Relaxed structures from a DFT study of interstitial H in amorphous InGaZnO4 (cooled at 270 K/ps)

They can include metastable forms and reference structures, such as a clean host or a free molecule. Learned potentials proposed many of the starting structures, and made any amorphous part.

A periodic cell (Ga24HIn24O96Zn24, charge +1), relaxed in HSE06:
169
Lattice="12.9055 0 0 0 12.9055 0 0 0 12.9055" pbc="T T T"
O 6.079 9.56 0.112
In 10.195 7.664 0.358
Ga 4.051 2.853 0.514
O 2.935 9.918 0.576
O 0.132 0.721 0.668
Zn 1.475 11.396 0.694
In 3.667 6.262 0.759
In 0.437 6.933 0.825
O 12.642 10.674 0.863
O 10.649 5.664 1.009
O 5.492 12.363 0.95
O 8.015 4.089 1.129
O 1.152 4.984 1.12
H 12.524 0.103 1.212
O 8.863 11.292 1.217
O 8.473 8.504 1.305
In 9.546 0.348 1.536
O 10.544 2.374 1.623
O 5.575 2.705 1.621
Ga 1.539 1.409 1.705
Zn 9.789 4.155 1.829
O 11.734 7.91 1.882
In 6.517 8.623 1.996
O 3.087 2.437 2.129
O 4.598 7.818 2.073
Ga 3.139 8.998 2.149
O 2.13 12.602 2.069
O 1.873 7.666 2.223
Ga 6.883 3.712 2.429
Zn 12.264 9.711 2.477
O 3.765 5.24 2.557
Zn 6.534 11.969 2.577
Zn 9.025 9.989 2.673
O 0.595 2.571 2.856
In 1.961 4.204 2.906
O 11.2 0.111 2.955
O 8.019 0.276 2.953
Zn 10.767 6.626 3.088
O 7.073 10.207 3.294
In 4.797 1.855 3.352
In 11.601 2.112 3.499
O 6.53 5.168 3.497
O 3.629 10.117 3.49
O 9.516 5.097 3.602
O 10.687 10.213 3.779
In 2.948 12.017 3.817
O 4.968 12.77 3.842
In 4.715 6.503 3.898
O 0.671 9.431 3.931
O 6.926 2.605 4.006
O 6.564 7.603 3.999
O 9.261 7.688 4.016
Ga 8.028 6.255 4.115
In 1.277 7.425 4.19
Ga 11.027 11.935 4.394
Ga 8.155 1.212 4.484
O 9.713 2.231 4.505
O 1.644 5.391 4.58
O 12.114 7.118 4.604
O 2.372 0.732 4.92
O 4.298 3.076 4.896
O 3.257 7.813 5.022
O 12.747 11.96 5.187
O 11.717 4.225 5.339
In 6.899 9.199 5.291
In 10.45 8.653 5.402
Ga 3.603 9.581 5.362
In 6.116 4.03 5.466
In 9.621 4.02 5.533
Ga 0.506 10.273 5.527
O 12.598 1.847 5.645
O 9.943 12.713 5.647
Zn 5.487 12.27 5.675
O 7.956 5.323 5.814
O 5.222 10.346 5.837
O 2.269 10.768 5.819
O 7.223 0.344 5.886
Ga 0.848 0.427 5.877
O 4.819 5.658 5.856
Ga 11.944 5.944 5.981
O 8.711 9.847 5.981
Zn 3.299 2.001 6.116
Zn 2.831 5.115 6.095
O 12.082 9.463 6.528
Zn 10.832 1.291 6.637
Ga 0.212 3.474 6.557
O 10.446 6.743 6.748
O 2.157 3.385 6.903
In 8.628 11.704 6.889
O 6.639 7.89 7.042
O 6.559 2.95 7.138
O 4.635 0.585 7.155
O 9.842 2.835 7.245
O 0.274 5.302 7.171
Zn 8.275 6.416 7.403
O 1.696 0.649 7.558
In 4.832 6.995 7.586
Ga 6.484 1.173 7.655
O 11.96 0.304 7.94
O 3.084 5.95 7.906
O 3.523 8.675 7.979
Zn 11.23 9.784 8.219
Ga 3.297 0.104 8.347
O 7.303 12.51 8.293
O 12.612 3.023 8.367
O 9.878 11.073 8.396
Zn 2.096 7.552 8.613
Ga 0.354 1.351 8.709
Zn 10.728 6.813 8.679
O 8.717 7.791 8.713
Zn 2.933 4.198 8.759
O 8.338 4.926 8.842
Zn 6.758 3.747 8.932
Ga 7.024 8.499 8.912
O 6.053 10.185 8.935
Ga 0.187 5.03 9.068
Ga 4.204 9.914 9.146
O 3.039 11.367 9.066
In 10.164 3.297 9.209
O 0.577 6.829 9.309
O 6.456 1.801 9.476
O 11.203 8.452 9.518
In 10.841 12.468 9.52
O 4.661 3.969 9.619
O 11.274 5.128 9.568
O 5.71 7.302 9.56
O 3.386 1.283 9.813
O 9.969 1.346 9.931
Ga 6.876 11.638 9.86
O 1.528 4.23 10.077
O 0.824 0.561 10.286
Ga 4.9 2.241 10.264
In 1.205 11.286 10.332
O 1.392 9.27 10.449
Zn 9.475 8.458 10.481
O 12.057 11.196 10.548
Zn 12.762 8.075 10.602
Ga 8.354 5.35 10.657
O 7.448 8.887 10.856
O 4.282 9.419 10.974
O 8.332 11.654 10.97
O 6.848 4.416 11.126
O 5.635 12.226 11.131
O 9.457 3.858 11.209
Zn 5.075 5.208 11.154
Ga 2.318 0.891 11.331
Zn 9.018 0.551 11.404
O 9.37 6.633 11.438
Ga 5.77 8.258 11.418
Zn 2.604 8.706 11.811
In 11.07 5.119 11.867
O 2.502 12.045 11.927
O 12.342 3.491 12.014
O 4.918 1.869 12.067
In 1.455 4.086 12.139
O 12.083 7.014 12.081
O 10.107 9.45 12.123
O 5.194 6.769 12.284
Zn 7.844 3.215 12.351
Zn 11.302 11.072 12.42
Ga 6.142 0.529 12.522
O 3.664 4.421 12.528
O 2.156 7.017 12.468
In 8.149 10.185 12.528
In 4.514 11.011 12.526
O 10.576 0.169 12.586
O 7.78 1.297 12.673
O 2.226 2.114 12.677
Zn 11.621 1.909 12.83

A periodic cell (Ga24HIn24O96Zn24, charge +1), relaxed in r2SCAN:
169
Lattice="12.9055 0 0 0 12.9055 0 0 0 12.9055" pbc="T T T"
Zn 11.809 2.058 0.144
O 6.141 9.681 0.092
Ga 4.049 2.886 0.333
In 10.228 7.696 0.311
O 0.557 0.998 0.45
O 3.004 9.923 0.607
In 3.712 6.338 0.774
In 0.473 6.98 0.812
Zn 1.457 11.328 0.788
O 12.675 10.539 0.903
O 10.621 5.692 0.979
O 5.492 12.487 0.957
O 8.051 4.057 1.146
O 1.164 5.007 1.123
O 9.339 11.278 1.117
O 8.501 8.585 1.233
O 5.498 2.734 1.546
In 9.694 0.449 1.673
O 10.698 2.482 1.787
O 2.988 2.324 1.932
Zn 9.805 4.176 1.864
O 11.754 7.902 1.873
In 6.551 8.611 1.936
Ga 1.406 1.263 2.061
O 4.639 7.824 2.08
O 1.945 7.656 2.213
Ga 3.189 9.021 2.203
O 1.935 12.44 2.312
Ga 6.838 3.668 2.37
Zn 12.299 9.671 2.544
O 3.784 5.239 2.566
Zn 9.083 10.02 2.647
Zn 6.458 11.988 2.6
In 2.009 4.168 2.882
O 8.077 0.149 2.952
Zn 10.783 6.567 3.011
O 11.27 0.23 3.119
O 0.623 2.548 3.115
In 4.684 1.794 3.215
O 7.124 10.231 3.206
O 6.545 5.121 3.471
O 9.56 5.06 3.649
O 3.716 10.009 3.621
In 11.569 2.257 3.77
O 10.731 10.21 3.776
O 4.936 12.726 3.802
O 6.811 2.492 3.901
In 4.73 6.487 3.92
O 9.266 7.67 3.883
O 0.732 9.376 3.949
O 6.59 7.574 3.951
In 2.939 11.863 3.976
Ga 8.056 6.211 4.074
In 1.314 7.365 4.183
Ga 8.067 1.177 4.45
Ga 11.073 11.925 4.439
O 12.122 7.026 4.54
O 9.573 2.218 4.597
O 1.634 5.34 4.59
O 4.206 3.079 4.753
O 2.391 0.7 4.955
O 3.27 7.732 5.108
In 6.898 9.189 5.21
O 12.793 11.883 5.21
O 11.681 4.069 5.341
In 10.464 8.563 5.31
In 6.077 3.966 5.37
Ga 3.645 9.466 5.611
Ga 0.537 10.202 5.551
Zn 5.449 12.256 5.646
In 9.535 3.98 5.682
O 9.995 12.632 5.733
O 7.205 0.246 5.841
O 12.542 1.73 5.811
O 7.915 5.333 5.788
Ga 0.865 0.364 5.894
O 4.823 5.586 5.872
Ga 11.939 5.828 5.899
O 8.733 9.785 5.882
O 5.269 10.341 5.878
O 2.292 10.702 5.899
Zn 3.341 2.014 6.072
Zn 2.8 5.096 6.12
O 12.09 9.353 6.47
Ga 0.199 3.347 6.698
O 10.456 6.672 6.684
Zn 10.776 1.164 6.813
In 8.564 11.628 6.817
O 2.146 3.316 6.909
O 4.658 0.578 7.049
O 6.68 2.911 7.005
O 6.639 7.896 6.997
O 0.231 5.201 7.157
O 9.879 2.789 7.365
Zn 8.207 6.457 7.356
O 1.548 0.414 7.622
Ga 6.5 1.176 7.626
In 4.887 6.9 7.613
O 3.637 8.793 7.822
O 3.065 5.958 7.9
Zn 11.146 9.711 8.044
O 11.774 0.012 8.119
Ga 3.293 0.253 8.311
O 7.491 12.632 8.324
Zn 2.183 7.662 8.416
O 9.66 10.793 8.399
O 12.571 2.818 8.466
Zn 10.683 6.891 8.619
O 8.76 7.85 8.63
Ga 0.201 1.098 8.766
Zn 6.736 3.769 8.829
Zn 2.931 3.996 8.762
O 8.174 5.057 8.768
Ga 7.08 8.597 8.825
O 6.168 10.311 8.854
Ga 0.26 5.365 9.029
O 0.551 7.172 9.035
Ga 4.327 10.011 9.072
O 3.208 11.499 9.108
O 3.319 1.741 9.339
In 10.482 3.217 9.288
O 6.401 1.861 9.395
O 11.354 5.243 9.522
O 5.731 7.465 9.529
O 11.203 8.546 9.505
O 4.74 4.132 9.575
In 10.421 12.225 9.606
Ga 7.029 11.72 9.861
O 10.123 1.306 10.023
O 1.548 4.553 10.003
Ga 4.816 2.325 10.184
O 0.852 0.486 10.363
Zn 9.472 8.494 10.44
In 1.414 11.358 10.357
O 1.377 9.378 10.526
Ga 8.376 5.367 10.575
Zn 12.765 8.17 10.573
O 7.492 9.036 10.795
O 4.303 9.526 10.921
O 12 11.532 10.935
O 8.567 11.801 10.94
O 9.504 3.88 11.115
O 6.892 4.51 11.201
Zn 5.127 5.298 11.156
O 5.812 12.232 11.168
H 12.197 12.436 11.244
O 9.397 6.664 11.367
Ga 5.815 8.369 11.365
Zn 9.21 0.812 11.588
In 11.09 5.158 11.83
Zn 2.671 8.729 11.801
Ga 1.73 0.927 11.933
O 5.133 1.996 11.962
O 12.406 3.56 11.98
O 12.143 7.044 12.024
O 2.572 2.471 12.074
In 1.524 4.288 12.054
O 10.15 9.46 12.063
O 2.496 12.112 12.09
Zn 7.816 3.269 12.331
O 5.241 6.911 12.266
O 2.175 7.033 12.415
Ga 6.22 0.616 12.512
O 3.791 4.589 12.54
In 8.22 10.247 12.514
In 4.535 11.103 12.534
O 10.737 0.383 12.755
O 7.863 1.357 12.79
Zn 11.114 11.121 12.861

A periodic cell (Ga24HIn24O96Zn24, charge +1), relaxed in HSE06:
169
Lattice="12.9055 0 0 0 12.9055 0 0 0 12.9055" pbc="T T T"
O 6.16 9.673 0.09
Zn 11.805 2.065 0.16
Ga 4.042 2.889 0.346
In 10.223 7.681 0.314
O 0.564 1.014 0.443
O 3.014 9.944 0.606
In 3.734 6.343 0.762
In 0.48 6.981 0.801
Zn 1.457 11.349 0.796
O 12.677 10.555 0.918
O 5.504 12.466 0.94
O 10.6 5.69 0.962
O 1.147 5.011 1.11
O 9.334 11.277 1.103
O 8.046 4.034 1.154
O 8.505 8.574 1.242
O 5.481 2.745 1.57
In 9.719 0.435 1.69
O 10.698 2.481 1.81
Zn 9.798 4.179 1.865
O 11.757 7.886 1.859
In 6.559 8.621 1.933
O 2.983 2.35 1.953
Ga 1.402 1.294 2.052
O 4.649 7.837 2.07
O 1.929 7.676 2.211
Ga 3.19 9.016 2.181
O 1.922 12.474 2.314
Ga 6.835 3.669 2.379
Zn 12.301 9.654 2.544
O 3.767 5.269 2.559
Zn 9.084 10.028 2.635
Zn 6.468 12.004 2.593
O 8.087 0.172 2.944
In 1.99 4.195 2.861
Zn 10.791 6.57 3.023
O 11.266 0.236 3.144
O 0.61 2.573 3.102
In 4.677 1.828 3.24
O 7.124 10.234 3.196
O 6.549 5.123 3.477
O 9.566 5.061 3.648
O 3.69 10.05 3.574
In 11.57 2.26 3.775
O 10.729 10.216 3.779
O 4.928 12.757 3.797
O 6.816 2.506 3.911
In 4.748 6.488 3.905
O 6.602 7.577 3.939
O 9.276 7.662 3.91
O 0.723 9.359 3.962
In 2.938 11.905 3.954
Ga 8.068 6.204 4.078
In 1.323 7.362 4.171
Ga 8.07 1.189 4.448
O 12.143 7.017 4.543
Ga 11.076 11.923 4.454
O 9.581 2.22 4.617
O 1.653 5.348 4.577
O 4.227 3.083 4.791
O 2.386 0.708 4.963
O 3.29 7.751 5.061
In 6.914 9.182 5.2
O 12.796 11.887 5.218
O 11.682 4.074 5.349
In 10.466 8.571 5.314
In 6.09 3.976 5.382
Ga 3.651 9.495 5.494
Ga 0.539 10.205 5.546
Zn 5.46 12.257 5.636
In 9.553 3.98 5.687
O 10.004 12.633 5.745
O 7.215 0.245 5.832
O 12.559 1.745 5.815
O 7.934 5.317 5.783
O 5.275 10.33 5.826
Ga 0.865 0.367 5.9
O 4.843 5.607 5.855
Ga 11.943 5.831 5.903
O 8.729 9.797 5.879
O 2.301 10.703 5.862
Zn 3.341 2.008 6.091
Zn 2.831 5.073 6.095
O 12.079 9.373 6.461
Ga 0.208 3.35 6.717
O 10.469 6.686 6.677
Zn 10.787 1.179 6.812
In 8.571 11.635 6.812
O 2.155 3.323 6.926
O 6.654 2.903 7.012
O 6.642 7.899 6.987
O 4.654 0.562 7.055
O 0.224 5.198 7.168
O 9.903 2.814 7.377
Zn 8.181 6.456 7.356
O 1.561 0.405 7.619
Ga 6.485 1.169 7.629
In 4.88 6.942 7.586
O 3.089 5.956 7.875
O 3.633 8.771 7.858
O 11.783 0.032 8.122
Zn 11.146 9.707 8.051
Ga 3.301 0.214 8.318
O 7.465 12.613 8.307
Zn 2.188 7.636 8.422
O 9.68 10.824 8.381
O 12.587 2.807 8.48
Zn 10.667 6.877 8.615
O 8.755 7.856 8.622
Ga 0.224 1.09 8.765
Zn 6.713 3.754 8.843
Zn 2.93 4.062 8.771
O 8.123 5.074 8.768
Ga 7.078 8.592 8.827
O 6.165 10.298 8.864
Ga 0.246 5.371 9.038
O 0.555 7.168 9.046
Ga 4.329 9.982 9.086
O 3.197 11.461 9.104
In 10.505 3.193 9.302
O 3.308 1.652 9.398
O 6.376 1.845 9.394
O 11.348 5.23 9.519
O 5.722 7.474 9.513
O 11.193 8.53 9.496
O 4.719 4.095 9.596
In 10.433 12.239 9.592
Ga 7.023 11.714 9.856
O 10.099 1.295 10.024
O 1.538 4.573 10.019
Ga 4.794 2.293 10.193
O 0.834 0.462 10.372
Zn 9.468 8.476 10.443
In 1.439 11.359 10.37
Ga 8.377 5.353 10.565
Zn 12.751 8.172 10.572
O 1.349 9.398 10.567
O 7.492 9.018 10.798
O 4.31 9.517 10.936
O 11.971 11.537 10.931
O 8.558 11.774 10.932
O 9.512 3.881 11.096
O 6.899 4.5 11.197
Zn 5.132 5.266 11.176
O 5.804 12.223 11.159
H 12.202 12.434 11.221
O 9.395 6.648 11.361
Ga 5.817 8.354 11.356
Zn 9.205 0.761 11.598
In 11.082 5.162 11.826
Zn 2.66 8.752 11.817
Ga 1.732 0.927 11.923
O 5.106 1.985 11.976
O 12.393 3.573 11.986
O 12.149 7.028 12.027
O 2.555 2.476 12.099
In 1.506 4.274 12.059
O 10.144 9.435 12.074
O 2.498 12.12 12.09
Zn 7.821 3.264 12.331
O 5.254 6.899 12.261
O 2.194 7.053 12.442
Ga 6.206 0.609 12.498
In 8.227 10.23 12.508
In 4.556 11.088 12.534
O 3.783 4.586 12.554
O 10.728 0.393 12.776
O 7.839 1.355 12.751
Zn 11.121 11.109 12.852

A periodic cell (Ga24HIn24O96Zn24, charge +1), relaxed in r2SCAN:
169
Lattice="12.9055 0 0 0 12.9055 0 0 0 12.9055" pbc="T T T"
Zn 11.788 1.891 0.013
O 6.072 9.648 0.115
In 10.214 7.673 0.305
O 0.553 0.902 0.383
Ga 4.075 2.844 0.391
O 2.945 9.91 0.595
Zn 1.396 11.341 0.75
In 3.654 6.314 0.799
In 0.427 6.944 0.839
O 12.611 10.515 0.809
O 5.499 12.429 0.942
O 10.681 5.667 0.977
O 1.171 4.995 1.125
H 10.055 10.895 1.064
O 8.012 4.033 1.17
O 8.454 8.518 1.278
O 9.173 11.19 1.34
In 9.606 0.485 1.552
O 10.638 2.441 1.616
O 5.502 2.738 1.632
Zn 9.789 4.194 1.816
O 11.699 7.928 1.884
Ga 1.422 1.248 1.976
O 2.994 2.315 1.973
In 6.472 8.636 1.967
O 4.578 7.815 2.101
O 1.877 7.675 2.229
Ga 3.135 9.031 2.202
O 1.933 12.421 2.268
Ga 6.835 3.693 2.447
Zn 12.262 9.706 2.52
O 3.76 5.237 2.6
Zn 6.446 11.993 2.621
O 8.031 0.217 2.905
In 1.985 4.162 2.892
Zn 9.007 9.716 2.911
O 11.196 0.209 3.011
O 0.582 2.546 2.98
Zn 10.747 6.667 3.074
In 4.678 1.807 3.29
O 7.072 10.227 3.267
O 6.526 5.154 3.544
In 11.555 2.231 3.616
O 9.497 5.19 3.592
O 3.668 10.005 3.627
O 10.726 10.218 3.832
O 4.942 12.728 3.822
In 4.702 6.508 3.941
O 6.84 2.539 3.985
O 6.557 7.625 3.992
O 9.239 7.811 4.003
O 0.669 9.434 3.961
In 2.929 11.874 3.961
Ga 8.004 6.306 4.136
In 1.279 7.42 4.205
Ga 8.101 1.184 4.446
Ga 11.024 11.97 4.396
O 9.595 2.283 4.457
O 1.578 5.365 4.574
O 12.081 7.145 4.581
O 4.218 3.086 4.817
O 2.375 0.736 4.88
O 3.224 7.755 5.131
O 11.668 4.154 5.205
O 12.743 11.95 5.195
In 6.848 9.246 5.302
In 6.066 3.995 5.442
In 9.546 4.032 5.55
In 10.453 8.656 5.501
Ga 0.468 10.259 5.57
O 12.605 1.837 5.668
Ga 3.575 9.494 5.676
Zn 5.486 12.289 5.669
O 9.966 12.755 5.674
O 7.235 0.311 5.871
Ga 0.859 0.408 5.87
O 7.959 5.407 5.852
O 4.779 5.611 5.89
Ga 11.933 5.867 5.859
O 5.191 10.394 5.908
O 2.231 10.755 5.894
O 8.699 9.884 5.972
Zn 3.312 1.996 6.104
Zn 2.768 5.16 6.107
Ga 0.259 3.434 6.531
O 12.085 9.461 6.632
Zn 10.851 1.289 6.693
O 10.499 6.706 6.761
O 2.197 3.393 6.896
In 8.648 11.735 6.922
O 6.527 7.961 6.995
O 4.681 0.615 7.069
O 6.661 2.976 7.103
O 0.245 5.247 7.076
O 9.909 2.865 7.25
O 1.727 0.609 7.517
Zn 8.443 6.392 7.478
In 4.793 6.971 7.581
Ga 6.495 1.21 7.658
O 3.509 8.787 7.808
O 12.039 0.35 7.932
O 2.995 6.02 7.929
Ga 3.37 0.196 8.336
Zn 11.271 9.887 8.345
O 7.349 12.575 8.334
O 12.732 3.045 8.381
O 9.899 11.16 8.468
Zn 11.182 6.886 8.585
Zn 2.014 7.651 8.557
O 8.681 7.911 8.612
Ga 0.482 1.376 8.708
Zn 2.984 4.16 8.748
Ga 6.991 8.563 8.811
Zn 6.707 3.785 8.943
O 8.346 4.914 8.884
O 6.074 10.26 8.916
Ga 0.209 4.992 9.002
O 0.359 6.911 9.045
O 3.119 11.426 9.03
Ga 4.237 9.944 9.082
In 10.113 3.341 9.233
O 6.408 1.85 9.449
O 3.309 1.53 9.544
O 5.647 7.421 9.524
In 10.975 12.55 9.543
O 4.72 4.066 9.616
O 11.312 5.117 9.567
O 11.183 8.497 9.585
O 9.984 1.369 9.945
Ga 6.871 11.709 9.885
O 1.607 4.489 10.055
Ga 4.802 2.252 10.247
In 1.337 11.259 10.235
O 0.738 0.51 10.291
O 1.504 9.175 10.275
Zn 9.428 8.407 10.402
O 12.158 11.088 10.412
Zn 12.804 8.084 10.592
Ga 8.37 5.356 10.711
O 7.451 8.9 10.838
O 4.272 9.49 10.936
O 8.257 11.715 11.103
O 5.588 12.306 11.113
O 6.861 4.477 11.206
Zn 5.082 5.241 11.206
O 9.463 3.86 11.257
Zn 9.116 0.562 11.441
O 9.387 6.666 11.433
Ga 5.753 8.299 11.354
Ga 1.709 0.858 11.818
In 11.135 5.086 11.846
Zn 2.645 8.697 11.788
O 5.243 2.058 12.028
O 12.436 3.474 11.984
O 12.115 7.032 12.049
O 2.4 12.011 11.979
O 2.604 2.358 12.149
In 1.545 4.181 12.095
O 10.113 9.502 12.108
O 5.184 6.861 12.288
Zn 11.45 11.032 12.268
Zn 7.784 3.191 12.371
O 2.132 7.03 12.445
Ga 6.223 0.558 12.501
In 8.132 10.135 12.518
In 4.469 11.087 12.516
O 10.694 0.134 12.609
O 3.759 4.538 12.588
O 7.91 1.258 12.784

A periodic cell (Ga24HIn24O96Zn24, charge +1), relaxed in HSE06:
169
Lattice="12.9055 0 0 0 12.9055 0 0 0 12.9055" pbc="T T T"
Zn 11.773 1.906 0.024
O 6.088 9.645 0.123
In 10.213 7.667 0.304
O 0.546 0.931 0.377
Ga 4.069 2.848 0.397
O 2.953 9.936 0.599
In 3.692 6.314 0.786
In 0.443 6.95 0.83
O 12.614 10.523 0.815
Zn 1.393 11.364 0.753
O 5.505 12.416 0.932
O 10.651 5.67 0.963
O 1.15 4.999 1.112
H 10.021 10.872 1.052
O 8.001 4.022 1.178
O 8.462 8.508 1.286
O 9.152 11.182 1.328
In 9.621 0.47 1.569
O 10.627 2.437 1.641
O 5.483 2.752 1.65
Zn 9.777 4.198 1.817
O 11.708 7.91 1.871
Ga 1.409 1.287 1.965
O 2.985 2.343 1.988
In 6.486 8.64 1.961
O 4.591 7.827 2.097
O 1.861 7.694 2.234
Ga 3.136 9.019 2.174
O 1.907 12.463 2.264
Ga 6.829 3.696 2.454
Zn 12.267 9.688 2.518
O 3.747 5.264 2.593
Zn 6.451 12 2.616
O 8.037 0.231 2.901
In 1.966 4.192 2.867
Zn 9.005 9.719 2.908
O 11.19 0.209 3.033
O 0.565 2.576 2.971
Zn 10.752 6.666 3.078
In 4.668 1.841 3.305
O 7.068 10.222 3.264
In 11.552 2.222 3.616
O 6.532 5.152 3.556
O 9.5 5.185 3.599
O 3.644 10.062 3.559
O 10.726 10.221 3.831
O 4.929 12.762 3.816
In 4.723 6.504 3.928
In 2.921 11.933 3.927
O 6.846 2.553 3.991
O 6.573 7.62 3.98
O 9.251 7.803 4.021
O 0.663 9.413 3.976
Ga 8.017 6.298 4.145
In 1.284 7.411 4.199
Ga 8.096 1.195 4.442
Ga 11.03 11.965 4.411
O 9.604 2.272 4.484
O 1.597 5.37 4.562
O 12.095 7.13 4.583
O 2.359 0.754 4.881
O 4.243 3.082 4.854
O 3.248 7.78 5.076
O 11.663 4.163 5.224
O 12.75 11.952 5.203
In 6.864 9.231 5.297
In 6.078 4.002 5.455
In 10.463 8.662 5.493
Ga 3.592 9.54 5.475
In 9.559 4.023 5.555
Ga 0.482 10.264 5.565
O 12.607 1.85 5.663
Zn 5.489 12.291 5.659
O 9.979 12.741 5.691
O 5.199 10.383 5.843
O 2.253 10.759 5.844
O 7.241 0.308 5.862
Ga 0.851 0.419 5.876
O 7.982 5.396 5.857
O 4.798 5.628 5.872
Ga 11.931 5.871 5.87
O 8.7 9.885 5.966
Zn 3.31 1.983 6.119
Zn 2.805 5.117 6.08
Ga 0.261 3.442 6.537
O 12.084 9.472 6.615
Zn 10.854 1.3 6.684
O 10.513 6.726 6.769
O 2.191 3.387 6.889
In 8.645 11.732 6.912
O 6.496 7.982 6.988
O 4.678 0.593 7.078
O 6.648 2.964 7.105
O 0.235 5.25 7.09
O 9.923 2.878 7.265
O 1.739 0.607 7.511
Zn 8.475 6.371 7.495
In 4.77 7.004 7.565
Ga 6.484 1.197 7.658
O 12.057 0.368 7.925
O 3.013 5.986 7.897
O 3.473 8.735 7.911
Ga 3.368 0.171 8.347
Zn 11.255 9.884 8.327
O 7.327 12.547 8.315
O 12.759 3.044 8.383
O 9.91 11.184 8.443
Zn 11.214 6.876 8.591
Zn 2.011 7.593 8.552
O 8.657 7.914 8.604
Ga 0.504 1.377 8.703
Zn 2.991 4.173 8.76
Ga 6.969 8.555 8.801
O 8.354 4.896 8.893
O 6.044 10.244 8.931
Zn 6.708 3.768 8.95
Ga 0.207 4.973 9.013
O 3.095 11.412 9.047
O 0.364 6.897 9.074
Ga 4.206 9.924 9.113
In 10.11 3.332 9.246
O 6.404 1.831 9.446
O 3.323 1.504 9.549
O 5.649 7.401 9.517
In 10.98 12.564 9.509
O 4.724 4.043 9.627
O 11.313 5.099 9.571
O 11.175 8.501 9.571
Ga 6.858 11.692 9.877
O 9.995 1.363 9.958
O 1.609 4.496 10.069
Ga 4.806 2.236 10.25
O 0.758 0.523 10.286
In 1.323 11.278 10.264
Zn 9.416 8.391 10.393
O 1.456 9.221 10.364
O 12.145 11.139 10.424
Zn 12.786 8.099 10.599
Ga 8.382 5.343 10.713
O 7.444 8.89 10.838
O 4.277 9.478 10.963
O 8.245 11.693 11.09
O 5.588 12.292 11.115
O 6.877 4.461 11.2
Zn 5.098 5.218 11.216
O 9.478 3.86 11.261
Ga 5.753 8.279 11.338
Zn 9.115 0.53 11.448
O 9.39 6.659 11.428
Ga 1.708 0.867 11.821
Zn 2.627 8.728 11.817
In 11.136 5.094 11.851
O 5.218 2.041 12.036
O 12.431 3.494 11.996
O 2.394 12.027 11.989
In 1.537 4.175 12.099
O 12.121 7.022 12.057
O 10.105 9.49 12.12
O 2.591 2.366 12.17
O 5.217 6.847 12.292
Zn 11.447 11.03 12.274
Zn 7.799 3.184 12.377
Ga 6.214 0.552 12.494
O 2.163 7.047 12.481
In 8.127 10.12 12.504
In 4.489 11.075 12.519
O 10.675 0.141 12.641
O 3.758 4.537 12.594
O 7.892 1.252 12.759
